Relaxed structures from a DFT study of Si on Rh's site paired with one Rh vacancy in RhSi (Pnma)

They can include metastable forms and reference structures, such as a clean host or a free molecule. Learned potentials proposed many of the starting structures, and made any amorphous part.

A periodic cell (Rh46Si49), relaxed in r2SCAN:
95
Lattice="0 -9.2694 6.3786 0 9.2694 6.3786 -11.0889 0 -6.3786" pbc="T T T"
Rh -11.068 0.837 -5.108
Si -10.108 -2.322 -2.826
Si -10.04 0.811 -2.812
Si -10.072 3.89 -2.811
Rh -8.338 -3.855 -1.903
Rh -8.349 -0.788 -1.907
Rh -8.318 2.318 -1.896
Rh -5.559 -0.779 -1.289
Rh -5.542 2.282 -1.285
Si -7.297 -5.405 -0.368
Si -7.29 -2.322 -0.353
Si -1.71 0.731 -0.409
Si -7.305 0.764 -0.366
Si -7.31 3.852 -0.358
Si -3.778 -0.781 0.246
Si -9.33 -6.93 0.361
Si -9.331 -3.859 0.367
Si -9.325 -0.783 0.361
Si -9.337 2.3 0.366
Si -3.788 2.323 0.363
Si -9.373 5.405 0.375
Rh -11.086 -5.37 1.293
Rh -5.531 -5.439 1.302
Rh -11.067 -2.306 1.287
Rh -5.393 -2.33 1.3
Rh -11.08 0.731 1.287
Rh -5.529 0.771 1.29
Rh -5.541 3.876 1.29
Rh -8.306 -8.485 1.903
Rh -8.304 -5.402 1.9
Rh -8.264 -2.323 1.908
Rh -8.303 0.759 1.892
Rh -2.764 0.751 1.87
Rh -8.318 3.864 1.894
Rh -2.769 3.893 1.883
Rh -8.371 6.947 1.895
Si -2.715 -2.232 2.113
Si -6.547 -6.987 2.841
Si -0.97 -3.984 2.83
Si -6.561 -3.892 2.819
Si -6.552 -0.759 2.812
Si -6.562 2.321 2.811
Si -1.02 2.357 2.816
Si -6.571 5.42 2.819
Si -6.571 8.495 2.829
Si -0.926 -0.622 2.853
Si -10.057 0.761 3.546
Si -4.522 0.79 3.534
Si -4.536 3.867 3.545
Si -4.47 -8.556 3.591
Si -4.522 -5.442 3.565
Si -10.056 -2.307 3.556
Si -10.051 3.836 3.555
Si -4.5 6.983 3.577
Si -4.639 -2.327 3.65
Rh -2.786 -3.785 4.387
Rh -2.782 -0.85 4.382
Rh -2.767 -6.987 4.493
Rh -8.323 -3.856 4.482
Rh -8.312 -0.767 4.476
Rh -8.318 2.315 4.475
Rh -2.777 2.318 4.472
Rh -2.792 5.427 4.507
Rh -0.002 -6.962 5.075
Rh -5.554 -3.924 5.1
Rh -0.02 -3.877 5.085
Rh -0.023 -0.763 5.092
Rh -5.545 -0.719 5.095
Rh -5.548 2.325 5.081
Rh -0.006 2.329 5.082
Rh -5.569 5.416 5.091
Rh -0.024 5.443 5.106
Si -1.844 7.188 5.792
Si -1.757 -5.393 5.991
Si -7.317 -2.315 6.015
Si -1.733 -2.314 6.012
Si -7.301 0.784 6.024
Si -1.748 0.754 5.99
Si -1.74 3.868 6.003
Si -3.808 -3.848 6.742
Si -3.798 -0.781 6.741
Si -3.794 2.264 6.733
Si -3.83 5.297 6.712
Si -9.336 -0.76 6.761
Rh -5.554 -2.312 7.652
Rh -5.532 0.758 7.671
Rh -0.003 3.805 7.655
Rh -0.223 6.97 7.716
Rh -2.761 -2.298 8.312
Rh -2.757 0.719 8.31
Rh -2.768 3.809 8.273
Si -1.022 -3.83 9.222
Si -1.015 2.254 9.205
Si -1.06 -0.782 9.259
Rh -0.021 -0.762 11.492

A periodic cell (Rh46Si49), relaxed in r2SCAN:
95
Lattice="0 -9.2694 6.3786 0 9.2694 6.3786 -11.0889 0 -6.3786" pbc="T T T"
Rh -11.079 0.829 -5.101
Si -10.087 -2.316 -2.808
Si -10.037 0.801 -2.818
Si -10.048 3.863 -2.835
Rh -8.331 -3.845 -1.913
Rh -8.331 -0.788 -1.913
Rh -8.314 2.308 -1.905
Rh -5.562 -0.79 -1.251
Rh -5.55 2.298 -1.285
Si -7.29 -5.381 -0.362
Si -7.29 0.747 -0.362
Si -1.746 0.785 -0.36
Si -7.303 3.856 -0.37
Si -7.255 -2.317 -0.321
Si -9.325 -6.92 0.361
Si -9.33 -3.845 0.357
Si -9.33 -0.788 0.357
Si -3.834 -0.724 0.368
Si -9.325 2.286 0.361
Si -3.794 2.344 0.365
Si -9.335 5.389 0.362
Rh -11.082 -5.376 1.286
Rh -5.527 -5.381 1.311
Rh -11.083 0.742 1.286
Rh -5.527 0.747 1.311
Rh -11.079 3.807 1.278
Rh -5.544 3.861 1.304
Rh -8.313 -8.479 1.887
Rh -8.294 -5.376 1.885
Rh -8.286 -2.317 1.901
Rh -8.294 0.743 1.885
Rh -2.762 0.786 1.903
Rh -8.313 3.845 1.887
Rh -2.769 3.897 1.879
Rh -8.379 6.953 1.879
Si -2.687 -2.322 2.043
Si -6.52 -3.727 2.744
Si -6.52 -0.907 2.744
Si -6.563 -6.941 2.823
Si -0.937 -0.635 2.85
Si -6.563 2.308 2.823
Si -1.016 2.36 2.821
Si -6.587 5.411 2.814
Si -6.587 8.494 2.814
Si -0.935 -3.999 2.851
Si -4.533 -8.498 3.544
Si -10.048 0.773 3.543
Si -4.533 3.864 3.543
Si -4.533 -5.414 3.556
Si -10.062 -2.317 3.569
Si -4.643 -2.316 3.639
Si -4.533 0.781 3.556
Si -10.037 3.834 3.561
Si -4.554 6.953 3.551
Rh -2.783 -3.792 4.374
Rh -2.783 -0.84 4.374
Rh -2.78 -6.971 4.474
Rh -8.314 -3.871 4.461
Rh -8.314 -0.763 4.461
Rh -8.314 2.328 4.474
Rh -2.78 2.337 4.475
Rh -2.789 5.393 4.501
Rh -2.789 8.512 4.501
Rh -0.003 -6.955 5.08
Rh -5.543 -3.925 5.12
Rh -0.019 -3.877 5.089
Rh -0.019 -0.757 5.089
Rh -5.543 -0.708 5.121
Rh -5.55 2.338 5.094
Rh -0.003 2.321 5.08
Rh -5.562 5.426 5.127
Rh 0 5.387 5.103
Si -1.691 6.952 5.871
Si -1.758 -5.396 5.982
Si -7.31 -2.317 5.989
Si -1.75 -2.316 6.001
Si -7.302 0.78 6.009
Si -1.758 0.763 5.983
Si -1.745 3.85 6.018
Si -3.81 -3.849 6.737
Si -9.335 -0.753 6.741
Si -3.81 -0.785 6.737
Si -3.794 2.293 6.744
Si -3.835 5.36 6.745
Rh -5.571 -2.317 7.664
Rh -0.004 -2.317 7.665
Rh -5.544 0.775 7.683
Rh -0.186 6.952 7.732
Rh -2.782 -2.317 8.275
Rh -2.769 0.74 8.257
Rh -2.761 3.852 8.282
Si -1.019 -3.853 9.209
Si -1.019 -0.78 9.209
Si -1.016 2.276 9.2
Rh 0 -0.751 11.482

A periodic cell (Rh46Si49), relaxed in r2SCAN:
95
Lattice="0 -9.2694 6.3786 0 9.2694 6.3786 -11.0889 0 -6.3786" pbc="T T T"
Rh -11.083 0.806 -5.092
Si -10.073 -2.323 -2.806
Si -10.041 0.805 -2.808
Si -10.073 3.876 -2.824
Rh -8.323 -3.863 -1.899
Rh -8.334 -0.774 -1.903
Rh -8.315 2.347 -1.909
Rh -5.567 -0.769 -1.312
Rh -5.543 2.329 -1.314
Si -7.297 -5.406 -0.356
Si -7.298 -2.315 -0.355
Si -7.299 0.784 -0.38
Si -1.744 0.785 -0.364
Si -7.235 3.91 -0.419
Si -9.316 2.323 0.345
Si -9.333 -6.94 0.368
Si -9.324 -3.855 0.371
Si -9.33 -0.767 0.364
Si -3.836 -0.719 0.354
Si -3.796 2.36 0.353
Si -9.321 5.395 0.36
Rh -5.528 3.882 1.234
Rh -11.086 -5.383 1.295
Rh -5.542 -5.39 1.302
Rh -11.084 -2.316 1.293
Rh -5.483 -2.284 1.257
Rh -11.086 0.753 1.286
Rh -5.532 0.791 1.289
Rh -11.072 3.818 1.276
Rh -8.311 -8.501 1.896
Rh -8.314 -5.401 1.899
Rh -8.313 -2.304 1.908
Rh -8.303 0.786 1.89
Rh -2.769 0.794 1.903
Rh -8.297 3.854 1.894
Rh -2.768 3.9 1.895
Rh -8.334 6.94 1.902
Si -2.749 -2.316 2.119
Si -6.558 -6.944 2.817
Si -0.924 -3.99 2.849
Si -6.568 -3.836 2.826
Si -6.559 -0.771 2.815
Si -6.564 2.331 2.824
Si -1.02 2.353 2.826
Si -6.566 5.4 2.811
Si -6.579 8.488 2.807
Si -0.945 -0.658 2.857
Si -4.533 -8.495 3.536
Si -10.063 0.766 3.548
Si -4.526 3.869 3.547
Si -4.544 6.943 3.541
Si -4.537 -5.326 3.603
Si -10.077 -2.313 3.561
Si -4.519 0.774 3.562
Si -10.031 3.829 3.558
Si -4.714 -2.551 3.8
Rh -2.788 -3.819 4.398
Rh -2.796 -0.903 4.367
Rh -2.781 -6.955 4.483
Rh -8.309 -3.853 4.47
Rh -8.323 -0.78 4.474
Rh -8.318 2.31 4.483
Rh -2.778 2.347 4.484
Rh -2.793 5.432 4.517
Rh -2.788 8.495 4.508
Rh -0.004 -6.956 5.086
Rh -0.005 -3.886 5.098
Rh -5.552 -0.769 5.081
Rh -0.023 -0.77 5.095
Rh -5.55 2.32 5.083
Rh -0.006 2.328 5.083
Rh -5.564 5.4 5.081
Rh -0.016 5.415 5.12
Si -1.752 -5.398 6.001
Si -7.272 -2.345 5.98
Si -1.738 -2.332 6.013
Si -1.769 0.747 5.967
Si -7.308 0.77 6.014
Si -1.75 3.862 6.022
Si -1.724 6.962 5.966
Si -3.84 -3.857 6.687
Si -3.806 -0.806 6.724
Si -3.8 2.304 6.748
Si -9.33 -0.783 6.752
Si -3.825 5.387 6.753
Rh -5.541 -2.348 7.611
Rh -5.542 0.759 7.662
Rh -0.116 6.956 7.733
Rh -2.772 -2.332 8.274
Rh -2.774 0.738 8.256
Rh -2.76 3.847 8.289
Si -1.026 -3.852 9.223
Si -1.029 -0.779 9.207
Si -1.02 2.283 9.2
Rh -0.004 -0.767 11.489

A periodic cell (Rh46Si49), relaxed in r2SCAN:
95
Lattice="0 -9.2694 6.3786 0 9.2694 6.3786 -11.0889 0 -6.3786" pbc="T T T"
Si -10.076 -2.308 -2.797
Si -10.011 0.821 -2.822
Si -10.073 3.869 -2.82
Rh -8.335 -3.888 -1.897
Rh -8.317 -0.773 -1.904
Rh -8.305 2.343 -1.897
Rh -5.567 -0.764 -1.302
Rh -11.083 2.332 -1.286
Rh -5.543 2.326 -1.294
Si -7.313 -5.429 -0.353
Si -7.32 -2.325 -0.369
Si -7.298 0.779 -0.37
Si -7.296 3.875 -0.359
Si -1.706 0.782 -0.326
Si -3.83 -0.775 0.349
Si -9.399 -6.987 0.416
Si -9.335 -3.867 0.378
Si -9.332 -0.77 0.361
Si -9.33 2.311 0.358
Si -3.79 2.32 0.361
Si -9.333 5.417 0.389
Rh -5.533 -5.41 1.292
Rh -5.528 -2.324 1.27
Rh -11.08 0.762 1.295
Rh -5.535 0.772 1.286
Rh -11.079 3.837 1.289
Rh -5.535 3.864 1.292
Rh -8.306 -8.479 1.907
Rh -8.312 -5.423 1.906
Rh -8.328 -2.315 1.906
Rh -8.312 0.773 1.896
Rh -2.731 0.751 1.895
Rh -8.308 3.859 1.897
Rh -2.762 3.877 1.874
Rh -8.322 6.971 1.915
Si -2.522 -2.051 2.054
Si -6.544 -6.955 2.825
Si -0.954 -3.959 2.84
Si -6.584 -3.869 2.808
Si -6.578 -0.768 2.81
Si -0.802 -0.411 2.76
Si -0.99 2.245 2.766
Si -6.564 2.317 2.828
Si -6.57 5.409 2.822
Si -6.554 8.502 2.819
Si -4.521 -8.496 3.537
Si -4.514 -5.407 3.545
Si -4.536 6.954 3.546
Si -10.068 -2.3 3.57
Si -4.593 -2.324 3.554
Si -10.074 0.773 3.559
Si -4.528 0.781 3.557
Si -10.045 3.83 3.564
Si -4.522 3.87 3.552
Rh -2.767 -0.863 4.321
Rh -2.77 -3.805 4.378
Rh -2.776 2.35 4.448
Rh -2.776 -6.972 4.468
Rh -8.328 -3.843 4.487
Rh -8.333 -0.759 4.484
Rh -8.333 2.306 4.481
Rh -2.779 5.447 4.518
Rh -2.785 8.506 4.487
Rh -0.018 -6.969 5.139
Rh -5.547 -3.874 5.084
Rh -0.017 -3.891 5.1
Rh -5.548 -0.763 5.081
Rh -0.003 -0.759 5.11
Rh -5.555 2.318 5.088
Rh -5.566 5.4 5.084
Rh -0.001 5.43 5.118
Si -1.752 -5.415 5.999
Si -7.321 -2.296 6.027
Si -1.726 -2.307 5.987
Si -7.306 0.779 6.032
Si -1.748 0.756 5.957
Si -1.742 3.866 6.006
Si -1.72 6.992 5.982
Si -3.797 -3.856 6.727
Si -3.792 -0.786 6.701
Si -3.782 2.294 6.714
Si -9.372 -0.728 6.799
Si -3.822 5.417 6.782
Rh 0.001 -5.4 7.692
Rh -5.543 -2.316 7.659
Rh -0.002 -2.312 7.688
Rh -5.517 0.768 7.655
Rh -0.071 7.009 7.747
Rh -2.757 0.737 8.241
Rh -2.77 -2.314 8.252
Rh -2.763 3.824 8.257
Si -1.027 -3.851 9.222
Si -1.024 -0.766 9.216
Si -1.022 2.282 9.199
Rh -0.008 -0.739 11.544

A periodic cell (Rh46Si49), relaxed in r2SCAN:
95
Lattice="0 -9.2694 6.3786 0 9.2694 6.3786 -11.0889 0 -6.3786" pbc="T T T"
Rh -11.088 0.762 -5.077
Si -10.074 -2.316 -2.855
Si -10.057 0.791 -2.816
Si -10.065 3.874 -2.822
Rh -8.326 -3.86 -1.893
Rh -8.326 -0.772 -1.893
Rh -8.327 2.326 -1.896
Rh -5.567 -0.765 -1.304
Rh -5.551 2.301 -1.292
Si -7.306 -5.411 -0.363
Si -7.283 -2.316 -0.355
Si -7.306 0.779 -0.363
Si -1.733 0.762 -0.365
Si -7.324 3.863 -0.351
Si -3.838 -0.675 0.312
Si -9.34 -6.953 0.376
Si -9.323 -3.857 0.364
Si -9.324 -0.774 0.363
Si -9.34 2.321 0.376
Si -3.785 2.338 0.36
Si -9.381 5.446 0.407
Rh -11.082 -5.386 1.297
Rh -5.534 -5.417 1.296
Rh -11.059 -2.316 1.287
Rh -5.406 -2.317 1.305
Rh -11.082 0.754 1.297
Rh -5.534 0.785 1.297
Rh -11.087 3.875 1.301
Rh -5.54 3.869 1.288
Rh -8.316 -8.511 1.905
Rh -8.307 -5.408 1.897
Rh -8.266 -2.316 1.905
Rh -8.307 0.776 1.897
Rh -2.758 0.757 1.885
Rh -8.316 3.879 1.905
Rh -2.764 3.897 1.867
Rh -8.331 6.954 1.902
Si -2.83 -2.322 2.018
Si -6.571 -6.968 2.826
Si -6.57 -3.885 2.821
Si -0.92 -3.816 2.802
Si -0.923 -0.818 2.8
Si -6.569 -0.747 2.821
Si -6.571 2.336 2.826
Si -1.012 2.338 2.816
Si -6.569 5.413 2.812
Si -6.569 8.494 2.812
Si -4.525 -8.496 3.535
Si -4.526 3.864 3.535
Si -4.539 6.954 3.53
Si -4.513 -5.437 3.552
Si -10.06 -2.316 3.563
Si -10.065 0.764 3.556
Si -4.513 0.805 3.552
Si -10.056 3.846 3.563
Si -4.641 -2.316 3.67
Rh -2.778 -3.792 4.373
Rh -2.778 -0.841 4.372
Rh -2.772 -6.977 4.463
Rh -8.329 -3.865 4.48
Rh -8.329 -0.767 4.48
Rh -8.327 2.312 4.482
Rh -2.772 2.345 4.464
Rh -2.791 5.427 4.49
Rh -2.791 8.481 4.49
Rh -0.007 -6.962 5.091
Rh -5.555 -3.933 5.091
Rh -0.009 -3.875 5.089
Rh -0.009 -0.758 5.089
Rh -5.555 -0.699 5.091
Rh -5.551 2.336 5.086
Rh -0.007 2.33 5.091
Rh -5.568 5.403 5.074
Rh -0.016 5.425 5.141
Si -1.744 -5.399 5.976
Si -7.318 -2.316 6.015
Si -1.729 -2.316 5.994
Si -7.323 0.775 6.028
Si -1.744 0.766 5.975
Si -1.732 3.877 6.013
Si -1.698 6.954 5.991
Si -3.798 -3.852 6.72
Si -3.798 -0.78 6.72
Si -3.785 2.3 6.739
Si -3.839 5.311 6.688
Si -9.381 -0.808 6.785
Rh -5.531 -2.316 7.64
Rh -5.54 0.769 7.666
Rh -2.764 0.74 8.245
Rh -2.754 -2.316 8.256
Rh -2.758 3.885 8.263
Si -1.016 -3.844 9.209
Si -1.017 -0.787 9.209
Si -1.012 2.3 9.194
Rh -0.016 -0.787 11.52

A periodic cell (Rh46Si49), relaxed in r2SCAN:
95
Lattice="0 -9.2694 6.3786 0 9.2694 6.3786 -11.0889 0 -6.3786" pbc="T T T"
Rh -11.079 0.791 -5.108
Si -10.076 -2.31 -2.809
Si -10.034 0.802 -2.815
Si -10.072 3.864 -2.832
Rh -8.331 -3.856 -1.9
Rh -8.322 -0.771 -1.905
Rh -8.319 2.323 -1.899
Rh -5.566 -0.77 -1.309
Rh -5.546 2.315 -1.291
Si -7.294 -5.404 -0.366
Si -7.299 -2.317 -0.355
Si -7.292 0.774 -0.362
Si -1.734 0.765 -0.373
Si -7.296 3.859 -0.359
Si -3.835 -0.735 0.321
Si -9.336 -6.936 0.36
Si -9.342 -3.85 0.363
Si -9.319 -0.774 0.372
Si -9.338 2.305 0.358
Si -3.784 2.313 0.387
Si -9.343 5.405 0.38
Rh -11.086 -5.393 1.285
Rh -5.525 -5.4 1.295
Rh -5.484 -2.307 1.283
Rh -11.08 0.762 1.273
Rh -5.518 0.764 1.29
Rh -11.078 3.832 1.276
Rh -5.532 3.855 1.294
Rh -8.311 -8.482 1.895
Rh -8.305 -5.395 1.895
Rh -8.306 -2.318 1.911
Rh -8.295 0.775 1.901
Rh -8.306 3.85 1.897
Rh -2.766 3.894 1.879
Rh -8.329 6.954 1.905
Si -2.679 -2.193 2.009
Rh -2.752 0.668 1.95
Si -6.56 -6.95 2.822
Si -0.96 -3.962 2.838
Si -6.556 -3.853 2.817
Si -6.558 -0.764 2.829
Si -6.545 2.306 2.832
Si -1.028 2.327 2.814
Si -6.57 5.405 2.815
Si -6.571 8.499 2.807
Si -0.949 -0.629 2.904
Si -4.531 -8.496 3.54
Si -10.075 -2.32 3.545
Si -10.067 0.768 3.542
Si -4.541 6.949 3.535
Si -4.519 -5.417 3.553
Si -4.553 -2.302 3.642
Si -4.47 0.746 3.599
Si -10.049 3.847 3.564
Si -4.531 3.86 3.55
Rh -2.776 -3.809 4.405
Rh -2.775 -6.963 4.498
Rh -8.322 -3.868 4.481
Rh -8.338 -0.775 4.475
Rh -8.321 2.317 4.479
Rh -2.781 2.34 4.472
Rh -2.783 5.406 4.498
Rh -2.789 8.486 4.497
Rh -0.005 -6.955 5.078
Rh -5.54 -3.887 5.093
Rh -0.027 -3.856 5.08
Rh -0.031 -0.752 5.099
Rh -5.538 -0.746 5.085
Rh -5.551 2.31 5.089
Rh -0.012 2.318 5.075
Rh -5.563 5.404 5.084
Rh -0.002 5.406 5.099
Si -1.78 -2.183 5.93
Si -1.78 0.67 5.946
Si -1.754 -5.393 5.996
Si -7.319 -2.32 6.014
Si -7.31 0.776 6.013
Si -1.742 3.854 6.016
Si -1.724 6.945 5.957
Si -3.793 -3.829 6.736
Si -9.335 -0.769 6.747
Si -3.795 -0.763 6.691
Si -3.79 2.28 6.727
Si -3.808 5.379 6.749
Rh -5.551 -2.317 7.65
Rh -0.002 -2.307 7.646
Rh -5.545 0.775 7.659
Rh -0.09 6.973 7.726
Rh -2.781 -2.287 8.268
Rh -2.773 0.751 8.281
Rh -2.757 3.811 8.279
Si -1.031 -3.842 9.192
Si -1.023 -0.775 9.195
Si -1.021 2.283 9.199
Rh -0.01 -0.776 11.474

A periodic cell (Rh46Si49), relaxed in r2SCAN:
95
Lattice="0 -9.2694 6.3786 0 9.2694 6.3786 -11.0889 0 -6.3786" pbc="T T T"
Si -10.064 -2.342 -2.844
Si -10.087 0.748 -2.838
Si -10.078 3.844 -2.837
Rh -8.314 -3.887 -1.912
Rh -8.309 -0.819 -1.918
Rh -8.305 2.322 -1.909
Rh -11.087 -3.878 -1.304
Rh -5.544 -0.74 -1.229
Si -7.321 0.765 -0.465
Si -7.299 -5.427 -0.365
Si -7.287 -2.349 -0.377
Si -1.755 0.758 -0.394
Si -7.238 3.815 -0.423
Si -3.728 -0.893 0.338
Si -9.326 2.304 0.347
Si -3.715 2.441 0.271
Si -9.313 5.375 0.344
Si -9.339 -6.971 0.369
Si -9.328 -3.882 0.353
Si -9.325 -0.784 0.358
Si -5.447 0.882 1.165
Rh -5.52 3.732 1.224
Rh -5.541 -5.45 1.273
Rh -11.079 -5.413 1.281
Rh -5.524 -2.392 1.275
Rh -11.073 -2.326 1.281
Rh -11.074 0.75 1.265
Rh -0.008 0.753 1.271
Rh -11.063 3.844 1.274
Rh -11.074 6.918 1.279
Rh -2.859 0.773 1.828
Rh -8.319 -8.518 1.905
Rh -8.313 -5.426 1.895
Rh -2.757 -2.369 1.9
Rh -8.294 -2.332 1.881
Rh -8.253 0.761 1.894
Rh -8.285 3.832 1.886
Rh -2.758 3.859 1.905
Rh -8.3 6.924 1.882
Si -6.558 -3.921 2.827
Si -1.017 -3.896 2.817
Si -6.576 -0.822 2.804
Si -1.022 -0.796 2.796
Si -1.014 2.299 2.807
Si -6.551 5.381 2.788
Si -6.561 8.509 2.818
Si -6.563 -6.964 2.864
Si -6.603 2.332 2.856
Si -10.062 -2.336 3.542
Si -4.51 -2.347 3.539
Si -10.067 0.751 3.531
Si -10.06 3.842 3.538
Si -4.502 3.833 3.549
Si -4.548 -8.384 3.625
Si -4.548 -5.531 3.608
Si -4.493 0.744 3.596
Si -4.522 6.945 3.558
Rh -2.798 -6.953 4.455
Rh -8.319 -3.891 4.465
Rh -2.78 -3.882 4.479
Rh -8.33 -0.797 4.471
Rh -2.77 -0.795 4.455
Rh -8.334 2.299 4.485
Rh -2.778 2.293 4.458
Rh -2.773 5.382 4.477
Rh -2.794 8.482 4.474
Rh -0.001 -6.971 5.081
Rh -5.549 -3.862 5.083
Rh -5.551 -0.795 5.056
Rh -0.001 -0.8 5.073
Rh -5.557 2.284 5.057
Rh -0.016 2.293 5.08
Rh -5.543 5.375 5.056
Rh 0 5.386 5.076
Si -1.713 -5.398 5.99
Si -7.298 -2.341 6.004
Si -1.752 -2.337 6.007
Si -7.31 0.748 6.02
Si -1.754 0.749 6.01
Si -1.746 3.836 6.012
Si -1.728 6.916 5.991
Si -3.796 -3.874 6.74
Si -9.338 -0.796 6.74
Si -3.799 -0.773 6.741
Si -3.791 2.294 6.737
Si -3.788 5.351 6.734
Rh -5.534 -2.306 7.675
Rh -5.549 0.782 7.665
Rh -2.766 -2.324 8.269
Rh -2.77 0.762 8.287
Rh -2.759 3.83 8.281
Si -1.015 -3.867 9.195
Si -1.022 -0.782 9.192
Si -0.998 2.295 9.182
Rh -0.01 -0.788 11.455

A periodic cell (Rh46Si49), relaxed in r2SCAN:
95
Lattice="0 -9.2694 6.3786 0 9.2694 6.3786 -11.0889 0 -6.3786" pbc="T T T"
Rh -11.06 0.849 -5.145
Si -10.097 -2.314 -2.815
Si -10.034 0.786 -2.818
Si -10.051 3.879 -2.82
Rh -8.345 -3.842 -1.9
Rh -8.344 -0.785 -1.9
Rh -8.321 2.318 -1.897
Rh -11.087 -6.936 -1.311
Rh -5.572 -0.762 -1.299
Rh -11.087 2.311 -1.31
Rh -5.558 2.334 -1.3
Si -7.294 -5.392 -0.364
Si -7.294 0.765 -0.365
Si -1.726 0.779 -0.401
Si -7.322 3.866 -0.364
Si -7.282 -2.314 -0.343
Si -3.802 -0.596 0.289
Si -3.807 2.37 0.31
Si -9.313 -6.916 0.356
Si -9.324 -3.848 0.364
Si -9.323 -0.779 0.364
Si -9.313 2.29 0.356
Si -9.355 5.419 0.387
Rh -11.061 3.795 1.234
Rh -11.07 -5.402 1.292
Rh -5.52 -5.413 1.286
Rh -11.068 -2.313 1.302
Rh -5.468 -2.313 1.321
Rh -11.07 0.776 1.292
Rh -5.52 0.786 1.286
Rh -5.557 3.828 1.293
Si -2.999 -2.308 1.67
Rh -2.765 3.914 1.825
Rh -8.31 -8.468 1.899
Rh -8.289 -5.382 1.903
Rh -8.292 -2.314 1.912
Rh -8.289 0.755 1.903
Rh -2.741 0.908 1.906
Rh -8.31 3.842 1.899
Rh -8.33 6.956 1.913
Si -6.557 -6.919 2.84
Si -1.003 -4.108 2.796
Si -6.513 -3.839 2.838
Si -6.514 -0.787 2.838
Si -0.996 -0.519 2.796
Si -6.557 2.293 2.841
Si -1.007 2.356 2.828
Si -6.587 5.396 2.823
Si -6.588 8.516 2.822
Si -4.54 -8.489 3.534
Si -4.539 3.862 3.534
Si -4.543 6.956 3.542
Si -4.462 -5.385 3.586
Si -10.056 -2.314 3.564
Si -10.051 0.764 3.559
Si -4.462 0.758 3.587
Si -10.036 3.859 3.559
Si -4.434 -2.313 3.731
Rh -1.998 -2.312 3.727
Rh -2.793 5.404 4.43
Rh -2.794 8.508 4.429
Rh -2.78 -6.974 4.458
Rh -8.327 -3.858 4.479
Rh -8.328 -0.769 4.479
Rh -8.321 2.325 4.481
Rh -2.78 2.347 4.457
Rh -5.531 -3.888 5.106
Rh -0.069 -3.884 5.114
Rh -5.533 -0.738 5.106
Rh -0.067 -0.743 5.114
Rh -5.558 2.309 5.079
Rh -5.572 5.404 5.08
Rh -0.015 5.42 5.105
Si -1.72 -5.411 5.965
Si -7.341 -2.313 6.017
Si -7.323 0.777 6.015
Si -1.72 0.783 5.964
Si -1.727 3.863 5.978
Si -1.759 6.955 5.961
Si -1.711 -2.31 6.064
Si -3.807 2.271 6.687
Si -3.801 5.241 6.671
Si -3.916 -3.859 6.787
Si -9.355 -0.776 6.766
Si -3.916 -0.767 6.786
Rh -5.582 -2.313 7.669
Rh -5.557 0.814 7.671
Rh -0.073 6.956 7.742
Rh -2.78 -2.312 8.2
Rh -2.764 0.728 8.204
Rh -2.741 3.729 8.284
Si -1.001 -3.859 9.203
Si -1.002 -0.767 9.203
Si -1.007 2.286 9.207
Rh -0.015 -0.778 11.484

A periodic cell (Rh46Si49), relaxed in r2SCAN:
95
Lattice="0 -9.2694 6.3786 0 9.2694 6.3786 -11.0889 0 -6.3786" pbc="T T T"
Rh -11.078 0.867 -5.126
Si -10.113 -2.357 -2.767
Si -10.038 0.792 -2.828
Si -10.041 3.89 -2.833
Rh -8.319 -3.839 -1.912
Rh -8.348 -0.8 -1.902
Rh -8.316 2.338 -1.912
Rh -11.083 -7.027 -1.3
Rh -5.562 -0.795 -1.284
Rh -11.082 2.341 -1.316
Rh -5.564 2.343 -1.3
Si -7.316 -5.416 -0.385
Si -7.292 0.756 -0.397
Si -1.754 0.769 -0.369
Si -7.328 3.899 -0.377
Si -7.258 -2.325 -0.343
Si -9.327 -0.804 0.337
Si -9.28 2.268 0.338
Si -3.823 2.396 0.309
Si -9.31 -6.944 0.363
Si -9.302 -3.86 0.364
Si -3.793 -0.679 0.368
Si -9.422 5.427 0.423
Si -9.437 8.457 0.429
Rh -11.061 -2.302 1.25
Rh -11.042 3.682 1.211
Rh -11.067 -5.402 1.308
Rh -5.54 -5.432 1.274
Rh -5.371 -2.341 1.313
Rh -11.06 0.726 1.311
Rh -5.534 0.773 1.27
Rh -5.554 3.898 1.253
Si -2.833 -2.632 1.719
Rh -8.316 -8.51 1.906
Rh -8.286 -5.397 1.893
Rh -8.254 -2.325 1.901
Rh -8.288 0.723 1.876
Rh -2.778 0.937 1.875
Rh -8.302 3.845 1.895
Rh -2.778 3.918 1.851
Rh -8.4 6.944 1.913
Si -6.558 -6.952 2.827
Si -6.524 -3.862 2.836
Si -6.533 -0.802 2.822
Si -1.077 -0.41 2.826
Si -6.576 2.324 2.782
Si -1.025 2.405 2.837
Si -6.591 5.419 2.796
Si -6.588 8.48 2.831
Si -0.946 -4.45 2.903
Si -10.065 -2.318 3.549
Si -4.581 0.812 3.508
Si -4.559 3.853 3.497
Si -4.541 6.946 3.531
Si -4.559 -8.5 3.566
Si -4.49 -5.38 3.588
Rh -1.503 -2.466 3.582
Si -10.033 0.718 3.55
Si -9.945 3.773 3.595
Si -4.397 -2.284 3.691
Rh -2.802 5.355 4.426
Rh -2.785 -6.963 4.469
Rh -8.333 -3.836 4.472
Rh -8.342 -0.801 4.474
Rh -2.877 -0.465 4.544
Rh -8.306 2.247 4.469
Rh -2.804 2.375 4.488
Rh -2.801 8.497 4.486
Rh -5.578 5.384 5.049
Rh -5.516 -3.832 5.064
Rh -5.595 -0.74 5.103
Rh -0.067 -0.639 5.113
Rh -5.575 2.319 5.064
Rh -0.024 5.421 5.132
Rh -0.002 -4.095 5.163
Si -1.731 6.924 5.937
Si -1.756 -5.389 5.988
Si -1.737 -2.379 5.98
Si -7.347 -2.315 6.045
Si -7.333 0.725 6.037
Si -1.705 3.869 5.986
Si -1.725 0.887 6.09
Si -3.851 5.171 6.598
Si -3.808 -3.823 6.682
Si -3.823 -0.769 6.748
Si -3.847 2.262 6.728
Rh -5.559 -2.312 7.654
Rh -5.554 0.759 7.675
Rh -2.769 -2.315 8.265
Rh -2.772 0.746 8.294
Rh -2.777 3.802 8.274
Si -1.008 -3.839 9.177
Si -1.036 -0.81 9.206
Si -1.014 2.201 9.226
Rh -0.035 -0.791 11.512
